Relaxed structures from a DFT study of an O vacancy near the interface of amorphous HfO2 on amorphous In3GaZn2O8

They can include metastable forms and reference structures, such as a clean host or a free molecule. Learned potentials proposed many of the starting structures, and made any amorphous part.

A reaction's end (Ga10H2Hf40In30O159Zn20), relaxed in r2SCAN:
261
Lattice="11 0 0 0 11 0 0 0 26.6804" pbc="T T T"
O 4.352 5.749 0.332
In 1.728 9.262 0.261
O 5.062 0.031 0.513
Ga 0.852 4.096 0.745
O 3.474 8.265 0.724
In 9.635 1.853 0.943
O 10.524 5.41 0.923
Zn 5.054 1.896 1.078
O 0.401 7.806 1.134
O 7.012 5.314 1.427
Zn 6.908 7.402 1.421
O 7.425 9.659 1.469
O 8.855 7.347 1.575
In 9.615 9.39 1.793
O 0.583 2.629 1.911
In 4.868 9.513 1.941
O 0.7 10.233 1.901
In 1.884 0.976 1.978
O 1.947 5.056 2
In 3.665 6.512 2.115
Zn 7.226 0.447 2.222
O 3.565 2.192 2.415
Zn 5.916 4.133 2.434
In 8.885 5.285 2.351
Ga 0.735 6.465 2.403
O 9.24 0.415 2.456
O 6.426 2.294 2.492
O 9.148 3.22 2.766
O 5.393 7.62 2.761
O 3.136 10.43 2.916
Zn 3.032 3.815 3.338
O 2.119 7.35 3.29
O 4.611 5.03 3.472
O 5.796 10.73 3.498
O 10.515 5.937 3.675
In 1.543 9.263 3.677
Zn 4.261 0.877 3.801
O 10.265 9.097 3.901
Zn 7.736 2.473 3.954
In 0.001 3.427 3.977
O 0.695 1.319 4.241
O 7.899 5.639 4.259
In 9.953 0.157 4.48
In 5.79 6.584 4.662
In 9.257 7.385 4.708
O 1.854 3.982 4.835
O 8.011 0.724 4.905
O 7.301 8.107 4.869
In 6.65 9.964 5.267
O 3.519 1.397 5.447
O 9.807 3.72 5.643
O 3.851 6.927 5.647
O 7.057 3.133 5.673
O 1.868 9.32 5.725
Ga 8.089 4.684 5.891
In 1.558 1.194 6.19
In 2.608 5.315 6.259
O 4.754 9.751 6.275
O 6.326 5.541 6.393
O 10.673 0.055 6.474
Ga 3.382 8.497 6.476
O 9.912 7.92 6.617
Ga 4.273 0.452 6.859
In 7.625 1.437 6.916
Zn 5.493 3.619 6.88
Zn 0.332 9.185 6.913
O 7.475 10.364 7.148
O 5.574 1.607 7.393
O 3.835 4.298 7.539
O 8.836 5.341 7.497
O 1.007 5.625 7.537
In 10.607 4.002 7.63
O 2.744 0.343 7.846
O 0.867 2.282 7.884
O 9.084 2.323 8.032
Ga 9.078 7.096 7.998
Zn 6.304 6.076 8.211
O 2.912 8.104 8.216
In 10.335 0.602 8.507
O 7.452 7.597 8.735
O 6.338 4.068 8.808
O 0.585 9.798 8.77
Zn 1.596 6.75 9.006
In 7.004 9.725 9.038
Zn 2.144 1.923 9.325
Zn 5.431 1.331 9.407
In 2.75 9.815 9.459
O 4.941 10.411 9.526
O 7.305 1.12 9.643
In 4.336 4.445 9.613
O 10.14 7.12 9.55
In 8.032 3.301 9.696
O 10.107 4.128 9.742
O 9.092 9.96 9.664
O 3.99 2.428 9.884
O 5.311 6.405 9.923
Ga 10.663 8.912 10.149
O 2.688 5.643 10.266
O 10.454 1.121 10.488
O 1.354 7.99 10.629
O 2.305 0.429 10.701
Ga 9.826 5.696 10.709
In 7.048 7.103 11.029
O 8.06 5.232 11.133
O 6.656 9.209 11.103
In 8.54 0.481 11.214
O 1.674 2.932 11.153
In 3.79 7.175 11.208
O 3.557 9.158 11.525
In 10.641 2.925 11.595
Ga 5.133 10.158 11.551
O 8.516 2.63 11.679
Zn 0.788 0.283 11.847
In 3.536 1.884 11.932
O 10.733 9.582 11.98
O 4.084 4.061 12.078
In 2.048 4.735 12.111
O 10.884 5.16 12.123
O 5.42 0.908 12.221
O 5.435 6.776 12.632
In 1.216 8.243 12.768
In 8.841 8.576 12.798
Zn 8.039 4.035 12.885
O 10.797 1.404 13.123
O 2.58 6.57 13.136
O 8.114 10.774 13.066
Ga 5 5.076 13.275
O 2.55 0.919 13.53
H 7.792 6.301 13.557
O 5.166 9.842 13.638
O 10.565 7.344 13.721
O 6.381 4.007 13.805
O 1.2 3.825 13.912
H 7.435 5.794 13.972
Zn 5.905 8.072 14.064
Hf 6.349 0.387 14.228
Hf 10.941 5.479 14.336
Zn 3.335 10.303 14.301
O 9.267 4.364 14.36
Zn 9.691 0.516 14.547
O 7.732 8.347 14.55
O 2.167 8.716 14.621
Hf 1.106 1.924 14.713
O 4.3 5.281 14.989
O 5.195 1.907 15.113
Hf 3.099 6.975 15.328
O 8.03 0.508 15.43
O 0.415 10.858 15.35
O 10.407 2.332 15.697
Zn 8.377 6.939 15.65
O 4.835 7.967 15.698
Hf 5.799 3.898 15.802
O 1.454 5.862 15.775
O 2.429 2.32 16.207
O 9.957 5.919 16.181
O 5.8 10.722 16.171
O 6.954 5.478 16.337
O 3.062 10.675 16.26
Hf 9.248 3.811 16.41
O 7.443 2.832 16.451
Hf 1.32 9.703 16.674
Hf 4.304 1.161 16.829
O 2.406 7.797 17.228
O 7.604 7.897 17.203
Hf 5.797 8.92 17.206
Hf 7.782 0.929 17.344
O 4.574 3.411 17.334
O 10.732 8.25 17.39
O 0.144 4.118 17.558
Hf 0.621 6.385 17.609
O 9.471 10.684 17.692
Hf 2.045 3.314 17.876
O 8.652 4.673 18.197
O 5.914 1.274 18.304
O 9.243 2.098 18.251
Hf 7.106 6.007 18.33
O 5.257 7.384 18.433
Hf 9.024 8.819 18.405
O 4.475 9.912 18.52
O 7.211 10.046 18.536
O 1.27 10.662 18.472
O 3.346 1.861 18.665
O 2.176 5.189 18.695
O 0.893 2.158 19.109
Hf 10.486 0.584 19.228
O 5.972 4.792 19.292
Hf 5.219 2.992 19.425
Hf 10.069 3.695 19.419
Hf 3.621 8.162 19.404
O 10.693 5.882 19.496
O 8.342 7.173 19.541
O 1.511 7.747 19.77
O 9.999 9.495 20.047
Hf 5.893 10.718 20.035
Hf 2.491 0.682 20.095
O 6.814 2.419 20.491
Hf 1.539 5.792 20.623
O 4.505 1.049 20.728
O 9.822 1.961 20.705
O 8.719 4.499 20.723
O 3.635 6.569 20.658
O 2.72 9.736 20.766
O 5.073 9.038 20.903
O 0.63 0.203 21.008
O 0.486 4.007 21.04
O 4.291 3.696 21.134
Hf 9.309 6.34 21.152
Hf 0.711 9.086 21.209
O 7.311 10.653 21.402
O 2.296 1.94 21.718
O 0.114 6.989 21.887
Hf 7.492 3.468 21.97
Hf 0.311 2.16 22.08
O 8.051 7.618 22.111
Hf 4.405 5.494 22.216
O 6.423 5.199 22.374
O 2.264 5.638 22.53
Hf 4.15 2.157 22.645
Hf 3.91 9.146 22.602
Hf 8.217 9.532 22.671
O 1.972 8.569 22.84
O 10.234 9.407 22.816
O 4.203 0.043 23.118
O 8.867 5.371 23.086
O 6.193 2.362 23.25
O 8.901 2.613 23.272
O 4.811 7.374 23.275
O 4.04 4.057 23.623
O 0.61 0.682 23.728
O 0.442 3.261 23.815
Hf 7.268 6.589 23.798
Hf 1.356 6.862 23.818
O 7.277 8.654 24.269
O 8.62 10.927 24.262
Hf 9.732 4.21 24.538
O 3.218 1.846 24.559
Hf 7.526 1.714 24.677
Hf 10.517 10.257 24.697
O 6.14 0.195 24.924
O 10.938 5.912 24.91
O 3.753 9.209 24.863
O 5.762 5.795 24.998
O 2.813 6.305 25.05
O 0.59 8.507 25.247
Hf 4.133 0.132 25.262
Hf 1.181 1.906 25.267
O 8.059 3.512 25.497
O 8.409 6.275 25.495
Hf 3.874 4.321 25.593
Hf 4.492 7.386 25.588
Hf 7.292 9.896 26.071
O 10.848 0.585 26.204
O 10.613 3.144 26.2
O 9.297 9.156 26.217
O 5.311 3.154 26.343
O 2.185 3.517 26.287
Zn 6.779 4.699 26.302
Hf 10.039 7.12 26.352
O 2.387 0.32 26.508
O 7.929 0.972 26.649
O 6.039 8.304 26.561

A reaction's end (Ga10H2Hf40In30O159Zn20), relaxed in r2SCAN:
261
Lattice="11 0 0 0 11 0 0 0 26.6804" pbc="T T T"
O 4.356 5.743 0.334
In 1.741 9.253 0.256
O 5.083 0.008 0.508
Ga 0.852 4.095 0.737
O 3.486 8.26 0.732
In 9.627 1.845 0.937
O 10.523 5.404 0.907
Zn 5.101 1.876 1.074
O 0.412 7.797 1.125
O 7.014 5.297 1.43
Zn 6.915 7.386 1.423
O 7.426 9.666 1.482
O 8.862 7.347 1.569
In 9.628 9.392 1.787
O 0.604 2.62 1.903
O 0.718 10.222 1.891
In 1.902 0.961 1.975
O 1.956 5.063 1.976
In 4.892 9.507 1.959
In 3.677 6.509 2.123
Zn 7.24 0.414 2.318
In 8.899 5.276 2.336
O 3.592 2.17 2.403
Ga 0.748 6.465 2.4
O 9.254 0.412 2.463
O 6.439 2.276 2.51
Zn 5.942 4.124 2.48
O 9.161 3.206 2.732
O 5.406 7.609 2.765
O 3.154 10.418 2.917
Zn 3.048 3.8 3.291
O 2.126 7.346 3.304
O 4.614 5.027 3.485
O 5.806 10.7 3.555
O 10.521 5.936 3.658
In 1.557 9.265 3.686
Zn 4.276 0.866 3.808
In 0.025 3.377 3.948
O 10.29 9.1 3.882
Zn 7.782 2.465 3.953
O 0.729 1.269 4.236
O 7.902 5.637 4.227
In 9.966 0.143 4.493
In 5.809 6.601 4.678
In 9.28 7.383 4.679
O 1.864 3.979 4.773
O 8.026 0.71 4.917
O 7.331 8.118 4.851
In 6.69 9.953 5.344
O 3.524 1.367 5.457
O 7.06 3.126 5.646
O 9.809 3.657 5.587
O 3.861 6.964 5.649
O 1.89 9.384 5.744
Ga 8.098 4.678 5.848
In 1.579 1.115 6.205
In 2.624 5.325 6.169
O 4.787 9.742 6.326
O 6.345 5.534 6.384
O 10.662 0.067 6.497
Ga 3.39 8.519 6.503
O 9.963 7.949 6.554
Zn 5.49 3.636 6.838
Ga 4.306 0.455 6.866
In 7.632 1.466 6.926
Zn 0.341 9.214 6.942
O 7.499 10.412 7.225
O 5.586 1.615 7.404
O 8.912 5.356 7.392
O 1.03 5.632 7.436
O 3.786 4.247 7.457
In 10.662 3.999 7.56
O 2.808 0.321 7.895
O 0.891 2.25 7.872
Ga 9.105 7.113 7.92
O 9.107 2.382 8
O 2.882 8.137 8.242
Zn 6.44 6.029 8.26
In 10.319 0.66 8.531
O 7.462 7.662 8.501
O 6.276 4.049 8.738
O 0.575 9.877 8.799
Zn 1.524 6.779 8.933
In 7.071 9.625 9.104
Zn 2.133 1.948 9.344
Zn 5.463 1.352 9.417
O 10.344 7.205 9.351
In 4.274 4.456 9.51
In 2.761 9.839 9.505
In 8.074 3.442 9.612
O 5.107 10.401 9.633
O 7.338 1.326 9.684
O 10.294 4.151 9.69
O 9.073 10.031 9.765
O 3.988 2.438 9.886
O 5.251 6.376 9.913
O 8.135 5.525 10.221
O 2.606 5.635 10.211
Ga 10.662 8.966 10.159
O 10.399 1.236 10.512
Ga 9.925 5.784 10.518
O 2.296 0.452 10.722
O 1.388 8.053 10.674
In 3.687 7.186 11.128
O 1.641 2.924 11.195
In 6.902 6.844 11.216
O 6.703 8.938 11.233
In 8.501 0.706 11.259
H 9.02 7.665 11.45
O 3.606 9.17 11.526
In 10.602 3.049 11.629
Ga 5.237 10.079 11.596
O 8.48 2.945 11.704
Zn 0.75 0.392 11.84
In 3.559 1.889 11.929
O 10.757 9.661 11.992
O 4 4.048 12.115
In 1.991 4.763 12.084
O 10.8 5.296 12.09
O 5.45 0.879 12.23
H 7.674 5.932 12.696
O 5.199 6.749 12.663
In 1.222 8.309 12.793
In 8.94 8.788 12.9
Zn 7.959 4.321 12.974
O 8.043 10.781 13.008
O 10.738 1.462 13.138
O 2.428 6.554 13.196
Ga 4.904 5.037 13.329
O 2.545 0.971 13.542
O 5.165 9.854 13.678
O 6.29 3.962 13.834
O 10.545 7.5 13.801
O 1.107 3.892 13.893
Zn 5.802 8.037 14.039
Hf 6.316 0.426 14.243
Hf 10.919 5.604 14.341
O 7.671 8.04 14.298
Zn 3.322 10.352 14.315
O 9.233 4.494 14.419
O 2.183 8.754 14.634
Zn 9.728 0.651 14.677
Hf 1.114 2.002 14.688
O 5.147 1.904 15.132
O 4.245 5.274 15.054
Hf 3.072 6.984 15.344
O 8.026 0.45 15.411
O 0.443 10.909 15.359
Zn 8.287 6.812 15.579
O 10.389 2.362 15.691
O 4.821 7.971 15.713
Hf 5.781 3.891 15.821
O 1.422 5.893 15.799
O 2.402 2.356 16.209
O 9.954 5.968 16.226
O 5.811 10.742 16.194
O 6.934 5.471 16.346
O 3.066 10.691 16.277
O 7.446 2.815 16.419
Hf 9.242 3.85 16.424
Hf 1.315 9.727 16.681
Hf 4.293 1.164 16.864
O 7.603 7.926 17.12
O 2.417 7.812 17.247
Hf 5.784 8.928 17.212
Hf 7.764 0.925 17.339
O 4.566 3.399 17.358
O 10.749 8.286 17.391
O 0.122 4.12 17.571
Hf 0.608 6.413 17.636
O 9.46 10.693 17.674
Hf 2.019 3.319 17.895
O 8.623 4.672 18.204
O 5.913 1.278 18.322
O 9.215 2.091 18.264
Hf 7.08 6.026 18.333
O 5.268 7.394 18.447
Hf 9.012 8.821 18.371
O 4.462 9.92 18.525
O 7.203 10.043 18.54
O 1.26 10.674 18.477
O 3.324 1.861 18.677
O 2.162 5.192 18.706
O 0.869 2.158 19.119
Hf 10.465 0.582 19.235
O 5.96 4.804 19.293
Hf 5.209 3 19.44
Hf 10.045 3.692 19.428
Hf 3.599 8.165 19.4
O 10.671 5.885 19.501
O 8.327 7.189 19.515
O 1.489 7.741 19.759
O 9.988 9.496 20.024
Hf 5.884 10.717 20.045
Hf 2.476 0.68 20.106
O 6.805 2.44 20.502
Hf 1.521 5.791 20.633
O 4.497 1.052 20.733
O 9.805 1.96 20.713
O 8.701 4.51 20.724
O 3.618 6.579 20.661
O 2.704 9.728 20.758
O 5.062 9.042 20.907
O 0.614 0.199 21.013
O 0.47 4.008 21.042
O 4.271 3.703 21.136
Hf 9.291 6.351 21.147
Hf 0.691 9.084 21.205
O 7.304 10.664 21.406
O 2.283 1.94 21.724
O 0.099 6.99 21.885
Hf 7.486 3.48 21.984
Hf 0.296 2.159 22.087
O 8.032 7.623 22.103
Hf 4.394 5.501 22.22
O 6.41 5.206 22.376
O 2.253 5.638 22.535
Hf 4.142 2.159 22.649
Hf 3.899 9.142 22.604
Hf 8.204 9.536 22.675
O 1.96 8.57 22.835
O 10.222 9.405 22.81
O 4.192 0.039 23.117
O 8.858 5.373 23.083
O 6.185 2.367 23.252
O 8.902 2.618 23.273
O 4.802 7.374 23.277
O 4.034 4.061 23.625
O 0.602 0.682 23.727
O 0.438 3.262 23.817
Hf 7.262 6.593 23.803
Hf 1.355 6.866 23.827
O 7.272 8.656 24.273
O 8.619 10.931 24.255
Hf 9.728 4.213 24.541
O 3.216 1.844 24.556
Hf 7.524 1.714 24.676
Hf 10.51 10.256 24.697
O 6.137 0.194 24.915
O 10.935 5.912 24.905
O 3.747 9.206 24.868
O 5.761 5.794 25
O 2.81 6.309 25.056
O 0.586 8.508 25.245
Hf 4.133 0.13 25.261
Hf 1.179 1.903 25.267
O 8.055 3.514 25.494
O 8.409 6.274 25.493
Hf 3.877 4.317 25.598
Hf 4.493 7.385 25.599
Hf 7.283 9.906 26.086
O 10.85 0.579 26.204
O 10.611 3.136 26.198
O 9.291 9.161 26.219
O 5.312 3.139 26.334
O 2.183 3.515 26.279
Zn 6.77 4.689 26.308
Hf 10.037 7.122 26.352
O 2.394 0.318 26.506
O 7.932 0.971 26.634
O 6.048 8.295 26.569

A reaction's end (Ga10H2Hf40In30O159Zn20), relaxed in r2SCAN:
261
Lattice="11 0 0 0 11 0 0 0 26.6804" pbc="T T T"
O 4.34 5.746 0.322
In 1.713 9.259 0.267
O 5.049 0.028 0.514
Ga 0.835 4.09 0.744
O 3.464 8.265 0.716
O 10.504 5.401 0.92
In 9.623 1.843 0.951
Zn 5.038 1.894 1.078
O 0.392 7.795 1.128
O 6.997 5.309 1.425
Zn 6.893 7.396 1.418
O 7.411 9.657 1.467
O 8.842 7.344 1.565
In 9.597 9.386 1.802
O 0.563 2.621 1.909
In 4.848 9.511 1.943
O 0.68 10.222 1.906
In 1.861 0.966 1.988
O 1.93 5.055 1.99
In 3.645 6.509 2.102
Zn 7.207 0.436 2.231
O 3.545 2.183 2.411
Zn 5.912 4.126 2.444
In 8.871 5.281 2.35
Ga 0.718 6.461 2.406
O 9.219 0.411 2.474
O 6.405 2.281 2.502
O 9.123 3.209 2.766
O 5.373 7.617 2.754
O 3.113 10.419 2.919
Zn 3.009 3.812 3.323
O 2.105 7.349 3.285
O 4.588 5.025 3.457
O 5.777 10.722 3.509
O 10.497 5.937 3.678
In 1.521 9.255 3.697
Zn 4.241 0.872 3.797
O 10.241 9.086 3.904
Zn 7.724 2.435 3.966
In 10.964 3.405 3.983
O 0.668 1.302 4.248
O 7.882 5.631 4.245
In 9.933 0.135 4.507
In 5.75 6.585 4.653
In 9.234 7.375 4.726
O 1.82 3.962 4.809
O 7.994 0.695 4.943
O 7.274 8.096 4.872
In 6.617 9.948 5.285
O 3.475 1.374 5.44
O 7.029 3.098 5.674
O 9.773 3.687 5.651
O 3.805 6.905 5.661
O 1.823 9.289 5.746
Ga 8.055 4.659 5.865
In 1.526 1.224 6.21
In 2.536 5.306 6.239
O 6.285 5.518 6.348
O 4.705 9.713 6.269
O 10.668 0.064 6.502
Ga 3.332 8.466 6.504
O 9.89 7.945 6.622
Ga 4.228 0.415 6.835
Zn 5.446 3.589 6.832
In 7.591 1.414 6.959
Zn 0.314 9.199 6.978
O 7.386 10.34 7.183
O 5.527 1.565 7.383
O 3.75 4.211 7.459
O 8.791 5.349 7.458
O 0.943 5.6 7.518
In 10.533 3.997 7.675
O 2.725 0.324 7.865
O 0.842 2.295 7.918
Ga 9.141 7.065 8.016
O 9.041 2.333 8.068
Zn 6.367 6.037 8.167
O 2.833 8.095 8.243
In 10.32 0.627 8.533
O 6.275 4.068 8.715
O 7.51 7.525 8.81
O 0.532 9.802 8.852
Zn 1.425 6.75 9.03
In 7.016 9.638 9.08
Zn 2.134 1.938 9.349
Zn 5.362 1.266 9.379
In 4.27 4.461 9.498
O 10.262 7.067 9.499
In 2.686 9.802 9.494
O 9.047 10.119 9.574
O 4.983 10.331 9.61
O 7.232 1.202 9.691
In 7.92 3.295 9.739
O 9.985 4.204 9.791
O 5.208 6.414 9.805
O 3.992 2.454 9.875
O 2.611 5.62 10.234
Ga 10.6 8.939 10.27
O 10.476 1.15 10.521
O 2.395 0.456 10.71
O 1.371 8.038 10.666
Ga 9.66 5.772 10.82
In 6.917 6.934 11.014
O 7.779 5.028 11.068
In 3.719 7.17 11.118
In 8.534 0.536 11.198
O 1.65 2.924 11.187
H 9.244 8.597 11.224
O 6.676 9.011 11.166
In 10.591 2.987 11.564
O 3.564 9.133 11.631
Ga 5.184 10.083 11.587
H 8.82 6.885 11.734
O 8.501 2.612 11.772
Zn 0.899 0.456 11.903
In 3.61 1.916 11.923
O 4.036 4.058 12.111
In 2.011 4.756 12.104
O 5.461 0.864 12.225
O 10.839 5.158 12.165
O 0.006 9.777 12.163
O 5.378 6.744 12.567
In 1.414 8.361 12.787
Zn 8.019 4.113 12.893
In 9.176 8.844 13.034
O 8.092 10.734 13.028
O 10.839 1.543 13.169
O 2.598 6.581 13.165
Ga 4.956 5.083 13.283
O 2.608 0.99 13.548
O 10.706 7.474 13.748
O 5.232 9.849 13.684
O 6.378 4.08 13.808
O 1.245 3.946 13.98
Zn 5.906 8.043 13.988
O 7.776 7.789 14.076
Hf 6.385 0.427 14.215
Zn 3.397 10.374 14.333
O 9.177 4.589 14.387
Hf 10.961 5.584 14.35
Zn 9.79 0.73 14.652
Hf 1.189 2.047 14.699
O 2.261 8.766 14.701
O 4.31 5.292 15.024
O 5.21 1.927 15.095
O 8.098 0.454 15.394
Hf 3.153 6.996 15.369
O 0.492 10.958 15.393
Zn 8.295 6.736 15.543
O 10.441 2.441 15.671
O 4.926 7.973 15.673
Hf 5.824 3.9 15.783
O 1.474 5.949 15.812
O 2.477 2.378 16.233
O 9.998 5.961 16.229
O 5.882 10.77 16.184
O 3.133 10.722 16.285
O 7.488 2.812 16.384
Hf 9.255 3.878 16.417
O 6.962 5.464 16.367
Hf 1.376 9.749 16.666
Hf 4.356 1.206 16.852
O 7.658 7.949 17.047
Hf 5.831 8.944 17.202
Hf 7.803 0.922 17.32
O 2.535 7.822 17.301
O 4.659 3.409 17.352
O 10.819 8.295 17.364
O 0.152 4.131 17.584
Hf 0.654 6.418 17.647
O 9.497 10.693 17.658
Hf 2.037 3.322 17.913
O 8.64 4.663 18.208
O 5.958 1.282 18.32
O 9.249 2.087 18.252
Hf 7.09 6.033 18.339
Hf 9.059 8.816 18.329
O 5.323 7.398 18.431
O 4.506 9.913 18.524
O 7.244 10.033 18.526
O 1.307 10.678 18.473
O 3.372 1.883 18.68
O 2.197 5.194 18.711
O 0.9 2.147 19.116
Hf 10.496 0.574 19.23
O 5.993 4.822 19.334
Hf 5.25 3.007 19.442
Hf 10.061 3.688 19.425
Hf 3.609 8.155 19.354
O 10.687 5.883 19.5
O 8.355 7.2 19.488
O 1.492 7.731 19.741
O 10.023 9.492 19.995
Hf 5.92 10.712 20.039
Hf 2.514 0.673 20.09
O 6.837 2.448 20.508
Hf 1.535 5.791 20.634
O 3.632 6.59 20.649
O 4.531 1.046 20.731
O 9.837 1.951 20.707
O 8.726 4.508 20.728
O 2.733 9.709 20.732
O 5.107 9.055 20.919
O 0.649 0.19 21.005
O 0.499 4.001 21.031
O 4.288 3.7 21.131
Hf 9.302 6.356 21.135
Hf 0.713 9.081 21.19
O 7.354 10.68 21.387
O 2.307 1.933 21.712
O 0.106 6.988 21.883
Hf 7.501 3.491 21.995
Hf 0.327 2.154 22.079
O 8.039 7.621 22.09
Hf 4.401 5.502 22.207
O 6.415 5.209 22.378
O 2.265 5.647 22.531
Hf 4.156 2.158 22.647
Hf 3.915 9.142 22.586
Hf 8.214 9.535 22.664
O 1.969 8.57 22.821
O 10.228 9.41 22.797
O 4.194 0.042 23.114
O 8.859 5.37 23.079
O 6.194 2.368 23.254
O 8.902 2.615 23.28
O 4.806 7.371 23.272
O 4.038 4.062 23.617
O 0.609 0.68 23.725
O 0.441 3.26 23.811
Hf 7.261 6.593 23.796
Hf 1.351 6.874 23.821
O 7.272 8.654 24.261
O 8.615 10.924 24.258
Hf 9.728 4.211 24.541
O 3.216 1.849 24.559
Hf 7.524 1.712 24.68
Hf 10.512 10.256 24.691
O 6.132 0.194 24.924
O 10.933 5.913 24.906
O 3.749 9.205 24.853
O 5.76 5.797 24.996
O 2.803 6.306 25.047
O 0.586 8.509 25.239
Hf 4.123 0.127 25.26
Hf 1.175 1.902 25.269
O 8.05 3.514 25.495
O 8.403 6.272 25.488
Hf 3.862 4.317 25.589
Hf 4.485 7.385 25.582
Hf 7.286 9.892 26.068
O 10.838 0.579 26.2
O 10.602 3.134 26.196
O 9.29 9.155 26.214
O 5.298 3.153 26.345
O 2.172 3.517 26.285
Zn 6.765 4.694 26.301
Hf 10.027 7.119 26.352
O 2.375 0.316 26.505
O 7.924 0.968 26.648
O 6.033 8.3 26.554
